Relaxed structures from a DFT study of Ca on Ru's site at the I2 stacking fault on (0001) in Ru (P63/mmc)

They can include metastable forms and reference structures, such as a clean host or a free molecule. Learned potentials proposed many of the starting structures, and made any amorphous part.

A guest at one site (CaRu143), relaxed in r2SCAN:
144
Lattice="8.1128 -4.6839 0 0 9.3679 0 -1.3521 -0.7807 25.6536" pbc="T T T"
Ru 6.764 -3.903 2.077
Ru 2.706 -1.56 2.074
Ru 5.411 -1.561 2.079
Ru 1.353 0.781 2.095
Ru 4.057 0.781 2.077
Ru 6.762 0.781 2.081
Ru 0.002 3.123 2.074
Ru 2.705 3.123 2.077
Ru 5.409 3.123 2.077
Ru 1.354 5.466 2.079
Ru 4.058 5.465 2.081
Ru 0.002 7.809 2.077
Ru 4.063 -2.342 4.206
Ru 6.765 -2.339 4.217
Ru 0.002 0.001 4.209
Ru 2.71 0.001 4.211
Ru 5.416 0.001 4.204
Ru 1.356 2.346 4.211
Ru 4.06 2.344 4.218
Ru 6.761 2.341 4.205
Ru 0.003 4.689 4.206
Ru 2.709 4.69 4.204
Ru 5.408 4.684 4.205
Ru 1.357 7.028 4.217
Ru 6.755 -3.899 6.33
Ru 2.705 -1.57 6.331
Ru 1.353 0.781 6.35
Ru 4.065 0.785 6.333
Ru 6.762 0.781 6.346
Ru -0.007 3.127 6.331
Ru 2.712 3.128 6.333
Ru 4.058 5.466 6.346
Ru 0.001 7.799 6.33
Ru 5.418 -1.566 6.354
Ru 5.401 3.118 6.352
Ru 1.353 5.475 6.354
Ru -0.027 -0.016 8.396
Ru 2.735 -0.015 8.399
Ru 1.355 2.376 8.399
Ru 6.79 -2.357 8.485
Ru 4.063 -2.341 8.452
Ru 5.414 -0.002 8.451
Ru 4.034 2.329 8.481
Ru 6.76 2.344 8.451
Ru 0.004 4.689 8.452
Ru 2.705 4.69 8.451
Ru 5.41 4.682 8.451
Ru 1.354 7.059 8.485
Ru 6.625 -3.921 10.615
Ru 2.774 -1.67 10.616
Ru 5.404 -1.567 10.593
Ru 4.174 0.762 10.615
Ru 6.749 0.776 10.593
Ru 5.398 3.116 10.593
Ru -0.059 3.238 10.616
Ru 2.747 3.234 10.615
Ru 1.345 5.463 10.593
Ru 4.047 5.457 10.593
Ru -0.083 7.698 10.615
Ca 1.342 0.775 10.716
Ru 5.441 -3.101 12.849
Ru 6.766 -0.803 12.846
Ru 4.012 -0.749 12.808
Ru 5.392 1.581 12.844
Ru 1.357 3.849 12.808
Ru 4.065 3.879 12.844
Ru 6.819 3.937 12.809
Ru 0.035 6.262 12.849
Ru 2.688 6.261 12.846
Ru 1.361 -0.877 12.949
Ru -0.079 1.618 12.949
Ru 2.793 1.613 12.943
Ru 4.051 -2.341 14.981
Ru 6.741 -2.333 14.995
Ru -0.008 -0.004 14.993
Ru 2.709 -0.003 14.993
Ru 5.402 0.002 14.982
Ru 1.352 2.348 14.993
Ru 6.763 2.343 14.981
Ru 4.071 2.35 14.994
Ru -0.002 4.679 14.981
Ru 2.702 4.678 14.982
Ru 5.411 4.685 14.981
Ru 1.35 7.004 14.995
Ru 5.403 -3.124 17.097
Ru 1.351 -0.78 17.104
Ru 4.057 -0.781 17.089
Ru 6.758 -0.776 17.095
Ru 0 1.56 17.104
Ru 2.703 1.561 17.107
Ru 5.413 1.561 17.094
Ru 1.352 3.904 17.089
Ru 4.058 3.907 17.094
Ru 6.76 3.903 17.089
Ru -0.004 6.241 17.097
Ru 2.707 6.241 17.095
Ru 4.053 -2.344 19.234
Ru 6.755 -2.343 19.225
Ru -0.006 -0.004 19.234
Ru 2.703 -0.003 19.232
Ru 5.405 -0.002 19.235
Ru 1.348 2.342 19.232
Ru 4.054 2.34 19.224
Ru 6.757 2.341 19.234
Ru -0.003 4.682 19.234
Ru 2.7 4.682 19.235
Ru 5.406 4.681 19.234
Ru 1.348 7.022 19.225
Ru 5.408 -3.123 21.363
Ru 1.351 -0.782 21.36
Ru 4.055 -0.781 21.356
Ru 6.759 -0.782 21.359
Ru -0.002 1.561 21.36
Ru 2.704 1.561 21.363
Ru 5.406 1.56 21.359
Ru 1.351 3.903 21.356
Ru 4.054 3.902 21.359
Ru 6.76 3.903 21.358
Ru -0.001 6.245 21.363
Ru 2.702 6.244 21.359
Ru 4.055 -2.343 23.486
Ru 6.758 -2.343 23.48
Ru -0.003 -0.002 23.486
Ru 2.703 -0.001 23.482
Ru 5.405 -0.001 23.488
Ru 1.35 2.341 23.482
Ru 4.054 2.341 23.481
Ru 6.759 2.341 23.484
Ru -0.002 4.683 23.486
Ru 2.701 4.682 23.488
Ru 5.406 4.683 23.484
Ru 1.35 7.024 23.48
Ru 5.412 -3.122 25.611
Ru -1.349 -0.779 25.603
Ru 1.353 -0.779 25.605
Ru 4.059 -0.779 25.607
Ru 6.762 -0.779 25.608
Ru 0.002 1.561 25.605
Ru 2.706 1.562 25.613
Ru 5.411 1.562 25.609
Ru 1.355 3.905 25.607
Ru 4.058 3.905 25.609
Ru 0.002 6.247 25.611
Ru 2.706 6.246 25.608

A guest at one site (CaRu143), relaxed in r2SCAN:
144
Lattice="8.1128 -4.6839 0 0 9.3679 0 -1.3521 -0.7807 25.6536" pbc="T T T"
Ru 6.76 -3.901 2.079
Ru 2.704 -1.559 2.082
Ru 5.41 -1.559 2.072
Ru 1.356 0.783 2.079
Ru 4.06 0.783 2.071
Ru 6.762 0.78 2.07
Ru 0.002 3.121 2.082
Ru 2.708 3.124 2.071
Ru 5.413 3.125 2.083
Ru 1.354 5.464 2.072
Ru 4.057 5.466 2.07
Ru 0.001 7.805 2.079
Ru 4.057 -2.337 4.213
Ru 6.766 -2.327 4.193
Ru 0.004 0.002 4.227
Ru 2.719 -0.004 4.194
Ru 5.413 0.003 4.205
Ru 4.064 2.346 4.212
Ru 6.754 2.338 4.195
Ru 1.356 2.357 4.194
Ru 0.004 4.682 4.213
Ru 2.709 4.687 4.205
Ru 5.402 4.68 4.195
Ru 1.368 7.023 4.193
Ru 6.734 -3.886 6.282
Ru 5.401 -1.556 6.337
Ru 1.383 0.799 6.283
Ru 4.064 0.786 6.337
Ru 6.762 0.772 6.338
Ru 2.713 3.127 6.337
Ru 1.352 5.455 6.337
Ru 4.05 5.47 6.338
Ru 0.001 7.775 6.282
Ru 2.688 -1.552 6.355
Ru 0 3.104 6.355
Ru 5.426 3.133 6.357
Ru 4.058 -2.34 8.465
Ru 6.728 -2.283 8.464
Ru 2.777 0.001 8.466
Ru 5.412 0.001 8.475
Ru 4.058 2.343 8.463
Ru 6.73 2.286 8.467
Ru 1.389 2.405 8.466
Ru 0.003 4.684 8.465
Ru 2.707 4.686 8.475
Ru 5.345 4.685 8.467
Ru 1.387 6.968 8.464
Ca 0.004 0.003 8.582
Ru 5.383 -1.578 10.617
Ru 2.656 -1.549 10.581
Ru 4.046 0.802 10.618
Ru 6.774 0.764 10.619
Ru -0.013 3.074 10.581
Ru 2.718 3.103 10.618
Ru 5.432 3.136 10.583
Ru 1.324 5.451 10.617
Ru 4.049 5.484 10.619
Ru 6.647 -3.847 10.746
Ru 1.452 0.838 10.75
Ru -0.008 7.68 10.746
Ru 5.404 -3.114 12.849
Ru 1.347 -0.77 12.842
Ru 0.007 1.552 12.842
Ru 2.716 1.568 12.842
Ru 6.78 3.915 12.846
Ru 0.005 6.237 12.849
Ru 4.075 -0.768 12.858
Ru 6.757 -0.77 12.855
Ru 5.419 1.553 12.856
Ru 1.372 3.913 12.858
Ru 4.055 3.917 12.856
Ru 2.711 6.237 12.855
Ru 4.045 -2.337 14.985
Ru 6.754 -2.343 14.992
Ru -0.002 -0.001 14.988
Ru 2.704 -0.001 14.991
Ru 5.406 -0.002 14.972
Ru 1.352 2.342 14.991
Ru 4.062 2.345 14.986
Ru 6.758 2.338 14.991
Ru -0.002 4.671 14.985
Ru 2.701 4.682 14.972
Ru 5.404 4.684 14.991
Ru 1.348 7.021 14.992
Ru 5.405 -3.121 17.089
Ru 1.352 -0.782 17.093
Ru 4.056 -0.78 17.098
Ru 6.758 -0.781 17.096
Ru -0.002 1.562 17.093
Ru 2.706 1.562 17.088
Ru 5.408 1.559 17.095
Ru 1.353 3.902 17.098
Ru 4.054 3.904 17.095
Ru 6.758 3.902 17.094
Ru -0.001 6.242 17.089
Ru 2.703 6.243 17.096
Ru 4.052 -2.343 19.225
Ru 6.756 -2.347 19.23
Ru -0.006 -0.003 19.224
Ru 2.699 -0.001 19.225
Ru 5.404 -0.003 19.22
Ru 1.349 2.338 19.225
Ru 4.054 2.341 19.228
Ru 6.758 2.341 19.228
Ru -0.003 4.681 19.225
Ru 2.7 4.681 19.22
Ru 5.406 4.682 19.228
Ru 1.346 7.024 19.23
Ru 5.407 -3.122 21.353
Ru 1.351 -0.781 21.355
Ru 4.055 -0.781 21.357
Ru 6.758 -0.782 21.355
Ru -0.001 1.561 21.355
Ru 2.703 1.561 21.352
Ru 5.407 1.56 21.356
Ru 1.351 3.902 21.357
Ru 4.054 3.903 21.356
Ru 6.76 3.903 21.363
Ru 0 6.243 21.353
Ru 2.702 6.244 21.355
Ru 4.055 -2.343 23.479
Ru 6.758 -2.344 23.482
Ru -0.002 -0.001 23.476
Ru 2.703 0 23.48
Ru 5.407 -0.001 23.477
Ru 1.351 2.341 23.48
Ru 4.055 2.341 23.482
Ru 6.759 2.342 23.477
Ru -0.001 4.683 23.479
Ru 2.702 4.683 23.477
Ru 5.408 4.683 23.477
Ru 1.349 7.024 23.482
Ru 2.706 -3.121 25.603
Ru 5.412 -3.121 25.599
Ru -1.349 -0.779 25.618
Ru 1.353 -0.779 25.599
Ru 4.059 -0.779 25.605
Ru 0.002 1.562 25.599
Ru 2.708 1.564 25.601
Ru 5.412 1.565 25.6
Ru -1.35 3.903 25.603
Ru 1.355 3.905 25.605
Ru 4.061 3.905 25.6
Ru 0.003 6.248 25.599

A guest at one site (CaRu143), relaxed in r2SCAN:
144
Lattice="8.1128 -4.6839 0 0 9.3679 0 -1.3521 -0.7807 25.6536" pbc="T T T"
Ru 6.749 -3.893 2.059
Ru 2.704 -1.576 2.058
Ru 5.414 -1.563 2.076
Ru 1.354 0.782 2.089
Ru 4.072 0.791 2.059
Ru 6.762 0.782 2.072
Ru -0.013 3.13 2.058
Ru 2.721 3.131 2.059
Ru 5.407 3.122 2.074
Ru 1.354 5.47 2.076
Ru 4.058 5.465 2.072
Ru 0.003 7.791 2.059
Ru -0.039 -0.023 4.126
Ru 2.751 -0.023 4.126
Ru 1.356 2.394 4.126
Ru 4.067 -2.34 4.203
Ru 6.782 -2.348 4.227
Ru 5.415 -0.003 4.203
Ru 4.045 2.336 4.227
Ru 6.757 2.345 4.203
Ru 0.008 4.692 4.203
Ru 2.705 4.692 4.203
Ru 5.41 4.679 4.203
Ru 1.357 7.047 4.227
Ca 1.353 0.781 6.343
Ru 6.688 -3.904 6.362
Ru 2.741 -1.623 6.364
Ru 5.408 -1.562 6.363
Ru 4.128 0.78 6.363
Ru 6.761 0.78 6.366
Ru 5.409 3.123 6.366
Ru -0.035 3.186 6.364
Ru 2.739 3.185 6.363
Ru 1.351 5.464 6.363
Ru 4.056 5.465 6.366
Ru -0.037 7.744 6.362
Ru 4.068 -2.343 8.495
Ru 6.779 -2.35 8.473
Ru 5.417 -0.007 8.495
Ru 4.043 2.334 8.473
Ru 6.753 2.341 8.495
Ru 0.005 4.695 8.495
Ru 2.702 4.694 8.495
Ru 5.404 4.678 8.495
Ru 1.355 7.046 8.473
Ru -0.031 -0.018 8.562
Ru 2.736 -0.016 8.564
Ru 1.354 2.377 8.564
Ru 6.735 -3.913 10.64
Ru 2.706 -1.579 10.642
Ru 5.4 -1.565 10.616
Ru 1.34 0.774 10.601
Ru 4.068 0.77 10.64
Ru 6.749 0.773 10.625
Ru -0.015 3.133 10.642
Ru 2.701 3.138 10.64
Ru 5.401 3.118 10.62
Ru 1.345 5.459 10.616
Ru 4.044 5.458 10.625
Ru -0.021 7.789 10.64
Ru 4.061 -0.774 12.846
Ru 1.36 3.904 12.846
Ru 6.775 3.911 12.847
Ru 5.422 -3.118 12.854
Ru 1.362 -0.786 12.858
Ru 6.773 -0.777 12.853
Ru 0 1.572 12.858
Ru 2.723 1.572 12.86
Ru 5.412 1.567 12.851
Ru 4.063 3.904 12.851
Ru 0.01 6.254 12.854
Ru 2.714 6.255 12.853
Ru 4.054 -2.342 14.983
Ru 6.758 -2.343 14.98
Ru -0.001 -0.001 14.981
Ru 2.702 -0.001 14.979
Ru 5.407 -0.001 14.983
Ru 1.35 2.341 14.979
Ru 4.056 2.341 14.98
Ru 6.759 2.341 14.982
Ru -0.001 4.682 14.983
Ru 2.703 4.683 14.983
Ru 5.407 4.683 14.982
Ru 1.35 7.024 14.98
Ru 5.408 -3.124 17.09
Ru 1.351 -0.78 17.089
Ru 4.056 -0.78 17.087
Ru 6.759 -0.78 17.088
Ru 0 1.56 17.089
Ru 2.703 1.561 17.09
Ru 5.409 1.56 17.087
Ru 1.352 3.903 17.087
Ru 4.056 3.904 17.087
Ru 6.761 3.904 17.087
Ru -0.001 6.245 17.09
Ru 2.704 6.244 17.088
Ru 4.053 -2.343 19.221
Ru 6.757 -2.344 19.22
Ru -0.005 -0.003 19.229
Ru 2.701 -0.002 19.221
Ru 5.404 -0.003 19.223
Ru 1.349 2.34 19.221
Ru 4.053 2.34 19.218
Ru 6.757 2.341 19.222
Ru -0.002 4.682 19.221
Ru 2.699 4.681 19.223
Ru 5.406 4.681 19.222
Ru 1.349 7.024 19.22
Ru 1.351 -0.781 21.348
Ru 4.055 -0.781 21.349
Ru 6.759 -0.781 21.349
Ru -0.001 1.56 21.348
Ru 5.407 1.56 21.349
Ru 1.351 3.902 21.349
Ru 4.055 3.903 21.349
Ru 6.76 3.903 21.348
Ru 2.703 6.243 21.349
Ru 5.407 -3.123 21.351
Ru 2.703 1.561 21.351
Ru -0.001 6.244 21.351
Ru 4.055 -2.343 23.472
Ru 6.758 -2.344 23.469
Ru -0.002 -0.001 23.487
Ru 2.701 -0.001 23.47
Ru 5.407 -0.001 23.475
Ru 1.35 2.339 23.47
Ru 4.054 2.34 23.471
Ru 6.76 2.342 23.47
Ru -0.002 4.683 23.472
Ru 2.702 4.683 23.475
Ru 5.408 4.683 23.47
Ru 1.349 7.024 23.469
Ru 5.411 -3.122 25.603
Ru 1.357 -0.781 25.601
Ru 4.061 -0.78 25.596
Ru 6.763 -0.777 25.596
Ru 0.002 1.566 25.601
Ru 2.706 1.562 25.603
Ru 5.409 1.561 25.595
Ru 1.355 3.907 25.596
Ru 4.057 3.903 25.595
Ru 6.761 3.904 25.601
Ru 0.002 6.247 25.603
Ru 2.709 6.245 25.596

A guest at one site (CaRu143), relaxed in r2SCAN:
144
Lattice="8.1128 -4.6839 0 0 9.3679 0 -1.3521 -0.7807 25.6536" pbc="T T T"
Ru 6.689 -3.902 2.088
Ru 2.742 -1.624 2.088
Ru 5.409 -1.56 2.089
Ca 1.353 0.781 2.098
Ru 4.13 0.781 2.089
Ru 6.761 0.781 2.089
Ru 5.411 3.124 2.087
Ru -0.035 3.187 2.088
Ru 2.741 3.186 2.089
Ru 1.353 5.464 2.089
Ru 4.057 5.465 2.089
Ru -0.035 7.744 2.088
Ru 4.067 -2.339 4.243
Ru 6.782 -2.348 4.218
Ru 5.416 -0.004 4.244
Ru 4.045 2.335 4.219
Ru 6.758 2.345 4.244
Ru 0.008 4.692 4.243
Ru 2.705 4.692 4.244
Ru 5.41 4.68 4.244
Ru 1.357 7.048 4.218
Ru -0.039 -0.022 4.321
Ru 2.75 -0.022 4.32
Ru 1.356 2.393 4.32
Ru 6.749 -3.894 6.392
Ru 2.703 -1.576 6.394
Ru 5.414 -1.564 6.373
Ru 1.353 0.781 6.363
Ru 4.069 0.79 6.392
Ru 6.762 0.781 6.379
Ru -0.013 3.129 6.394
Ru 2.719 3.129 6.392
Ru 5.405 3.121 6.375
Ru 1.353 5.47 6.373
Ru 4.057 5.465 6.379
Ru 0.003 7.792 6.392
Ru 4.061 -2.342 8.491
Ru 6.763 -2.341 8.486
Ru 0.001 0 8.487
Ru 2.708 0.001 8.488
Ru 5.413 0 8.492
Ru 1.354 2.344 8.488
Ru 4.059 2.343 8.487
Ru 6.761 2.342 8.492
Ru 0.002 4.688 8.491
Ru 2.706 4.688 8.492
Ru 5.409 4.684 8.492
Ru 1.354 7.027 8.486
Ru 6.754 -3.914 10.625
Ru 2.698 -1.566 10.626
Ru 5.398 -1.563 10.621
Ru 1.342 0.775 10.601
Ru 4.05 0.77 10.624
Ru 6.75 0.774 10.615
Ru -0.007 3.12 10.626
Ru 2.692 3.122 10.624
Ru 5.402 3.119 10.625
Ru 1.345 5.456 10.621
Ru 4.046 5.459 10.615
Ru -0.012 7.806 10.625
Ru 5.423 -3.116 12.845
Ru 1.365 -0.781 12.842
Ru 4.063 -0.778 12.836
Ru 6.773 -0.781 12.84
Ru 0.006 1.572 12.842
Ru 2.715 1.568 12.846
Ru 5.413 1.57 12.839
Ru 1.358 3.907 12.836
Ru 4.066 3.902 12.839
Ru 6.768 3.907 12.837
Ru 0.012 6.254 12.845
Ru 2.71 6.256 12.84
Ru 4.055 -2.343 14.97
Ru 6.759 -2.344 14.969
Ru -0.002 -0.001 14.974
Ru 2.702 0 14.97
Ru 5.406 -0.002 14.97
Ru 1.351 2.34 14.97
Ru 4.054 2.34 14.968
Ru 6.759 2.34 14.97
Ru -0.002 4.683 14.97
Ru 2.702 4.683 14.97
Ru 5.406 4.684 14.97
Ru 1.35 7.025 14.969
Ru 5.408 -3.124 17.079
Ru 1.35 -0.78 17.075
Ru 4.056 -0.781 17.076
Ru 6.759 -0.78 17.077
Ru -0.001 1.559 17.075
Ru 2.703 1.56 17.08
Ru 5.409 1.56 17.076
Ru 1.352 3.903 17.076
Ru 4.055 3.904 17.076
Ru 6.761 3.904 17.073
Ru -0.001 6.245 17.079
Ru 2.703 6.243 17.077
Ru 4.053 -2.344 19.208
Ru 6.756 -2.346 19.205
Ru -0.004 -0.002 19.228
Ru 2.699 -0.002 19.207
Ru 5.405 -0.002 19.212
Ru 1.348 2.338 19.207
Ru 4.052 2.339 19.206
Ru 6.758 2.341 19.207
Ru -0.003 4.682 19.208
Ru 2.701 4.682 19.212
Ru 5.407 4.682 19.207
Ru 1.347 7.024 19.205
Ru 5.407 -3.124 21.346
Ru 1.354 -0.783 21.342
Ru 4.058 -0.782 21.336
Ru 6.758 -0.779 21.337
Ru -0.001 1.564 21.342
Ru 2.703 1.561 21.346
Ru 5.405 1.559 21.337
Ru 1.352 3.905 21.336
Ru 4.052 3.901 21.337
Ru 6.757 3.901 21.343
Ru -0.002 6.244 21.346
Ru 2.705 6.242 21.337
Ru 4.058 -2.345 23.473
Ru 6.745 -2.337 23.452
Ru -0.002 -0.001 23.48
Ru 2.715 0.007 23.453
Ru 5.406 -0.002 23.468
Ru 1.364 2.347 23.453
Ru 4.051 2.339 23.473
Ru 6.76 2.326 23.453
Ru -0.002 4.687 23.473
Ru 2.702 4.683 23.468
Ru 5.394 4.692 23.453
Ru 1.348 7.01 23.452
Ru 1.393 -0.803 25.52
Ru 0.001 1.607 25.52
Ru 6.724 3.882 25.519
Ru 2.714 -3.122 25.592
Ru 5.428 -3.13 25.616
Ru 4.062 -0.785 25.592
Ru 2.69 1.553 25.615
Ru 5.404 1.562 25.592
Ru -1.347 3.911 25.592
Ru 1.351 3.911 25.592
Ru 4.055 3.899 25.592
Ru 0.003 6.266 25.616

A guest at one site (CaRu143), relaxed in r2SCAN:
144
Lattice="8.1128 -4.6839 0 0 9.3679 0 -1.3521 -0.7807 25.6536" pbc="T T T"
Ru 2.689 -1.552 2.085
Ru 5.402 -1.561 2.11
Ru 4.061 0.789 2.11
Ru 6.766 0.775 2.11
Ru 0 3.105 2.085
Ru 2.713 3.122 2.11
Ru 5.425 3.132 2.084
Ru 1.349 5.459 2.11
Ru 4.054 5.472 2.11
Ru 6.721 -3.878 2.186
Ru 1.394 0.805 2.185
Ru 0.002 7.76 2.186
Ru 4.056 -2.338 4.234
Ru 0.003 0.002 4.223
Ru 5.412 0.002 4.239
Ru 4.064 2.346 4.237
Ru 0.004 4.682 4.234
Ru 2.708 4.686 4.239
Ru 6.766 -2.324 4.256
Ru 2.721 -0.007 4.254
Ru 6.749 2.337 4.254
Ru 1.355 2.36 4.254
Ru 5.398 4.677 4.254
Ru 1.371 7.021 4.256
Ru 6.759 -3.902 6.374
Ru 2.705 -1.56 6.371
Ru 5.407 -1.559 6.379
Ru 1.354 0.782 6.375
Ru 4.06 0.782 6.38
Ru 6.76 0.778 6.38
Ru 0.001 3.123 6.371
Ru 2.707 3.125 6.38
Ru 5.41 3.123 6.371
Ru 1.354 5.462 6.379
Ru 4.054 5.466 6.38
Ru 0.001 7.804 6.374
Ru 4.057 -2.34 8.486
Ru 6.763 -2.341 8.489
Ru 0.002 0.001 8.473
Ru 2.706 0 8.488
Ru 5.41 0.001 8.485
Ru 1.353 2.343 8.488
Ru 4.06 2.344 8.487
Ru 6.762 2.345 8.488
Ru 0.002 4.684 8.486
Ru 2.706 4.685 8.485
Ru 5.412 4.684 8.488
Ru 1.355 7.027 8.489
Ru 6.748 -3.904 10.615
Ru 2.693 -1.567 10.611
Ru 5.4 -1.568 10.613
Ru 1.346 0.777 10.617
Ru 4.047 0.778 10.613
Ru 6.754 0.777 10.615
Ru -0.01 3.115 10.611
Ru 2.697 3.116 10.613
Ru 5.398 3.117 10.61
Ru 1.342 5.461 10.613
Ru 4.051 5.461 10.615
Ru -0.007 7.796 10.615
Ru 5.416 -3.117 12.834
Ru 1.359 -0.773 12.835
Ru 4.069 -0.773 12.838
Ru 6.767 -0.771 12.836
Ru 0.01 1.564 12.835
Ru 2.709 1.564 12.832
Ru 5.419 1.563 12.837
Ru 1.365 3.91 12.838
Ru 4.063 3.912 12.837
Ru 6.774 3.911 12.847
Ru 0.008 6.249 12.834
Ru 2.716 6.246 12.836
Ru 4.054 -2.342 14.964
Ru 6.759 -2.343 14.966
Ru -0.003 -0.002 14.963
Ru 2.703 -0.001 14.964
Ru 5.407 -0.001 14.964
Ru 1.35 2.341 14.964
Ru 4.055 2.341 14.966
Ru 6.759 2.342 14.962
Ru -0.001 4.682 14.964
Ru 2.702 4.683 14.964
Ru 5.408 4.682 14.962
Ru 1.351 7.025 14.966
Ru 5.409 -3.123 17.067
Ru 1.351 -0.781 17.068
Ru 4.056 -0.781 17.072
Ru 6.76 -0.782 17.07
Ru -0.001 1.56 17.068
Ru 2.705 1.562 17.069
Ru 5.409 1.562 17.068
Ru 1.352 3.903 17.072
Ru 4.057 3.903 17.068
Ru 6.76 3.903 17.088
Ru -0.001 6.246 17.067
Ru 2.702 6.245 17.07
Ru 4.051 -2.343 19.204
Ru 6.757 -2.346 19.212
Ru -0.001 -0.001 19.21
Ru 2.703 -0.001 19.202
Ru 5.405 -0.005 19.203
Ru 1.351 2.341 19.202
Ru 4.054 2.341 19.212
Ru 6.757 2.336 19.209
Ru -0.004 4.679 19.204
Ru 2.698 4.683 19.203
Ru 5.402 4.684 19.209
Ru 1.347 7.025 19.212
Ru 5.408 -3.107 21.323
Ru 1.364 -0.79 21.324
Ru 4.055 -0.781 21.337
Ru 6.759 -0.786 21.344
Ru -0.002 1.577 21.324
Ru 2.705 1.562 21.343
Ru 5.393 1.552 21.326
Ru 1.351 3.902 21.337
Ru 4.041 3.894 21.326
Ru 0.013 6.237 21.323
Ru 2.699 6.247 21.344
Ru 6.759 3.902 21.352
Ru 0.037 0.021 23.389
Ru 6.759 2.296 23.39
Ru 5.368 4.705 23.39
Ru 6.757 -2.364 23.487
Ru 4.047 -2.343 23.464
Ru 2.705 0.004 23.464
Ru 5.409 -0.008 23.463
Ru 1.356 2.341 23.464
Ru 4.07 2.35 23.487
Ru -0.005 4.676 23.464
Ru 2.697 4.688 23.463
Ru 1.331 7.034 23.487
Ru 2.708 -3.121 25.613
Ru 5.374 -3.059 25.613
Ca -1.35 -0.78 25.618
Ru 1.427 -0.78 25.613
Ru 4.059 -0.779 25.613
Ru 5.376 1.501 25.612
Ru 0.038 1.625 25.613
Ru 2.705 1.562 25.613
Ru -1.349 3.906 25.613
Ru 1.354 3.905 25.613
Ru 3.987 3.905 25.612
Ru 0.038 6.184 25.613
